Relaxed crystal structures

Ni2Co3O8 (C2/m), relaxed in r2SCAN:
{"group": "C2/m", "cell": {"a": 9.076, "b": 5.564, "c": 4.782, "beta": 96.79}, "sites": [["Ni", "4i", 0.2859, 0, 0.9425], ["Co", "2a", 0, 0, 0], ["Co", "4h", 0, 0.2523, 0.5], ["O", "4i", 0.1052, 0, 0.3552], ["O", "4i", 0.3992, 0, 0.638], ["O", "8j", 0.1227, 0.2293, 0.8478]]}
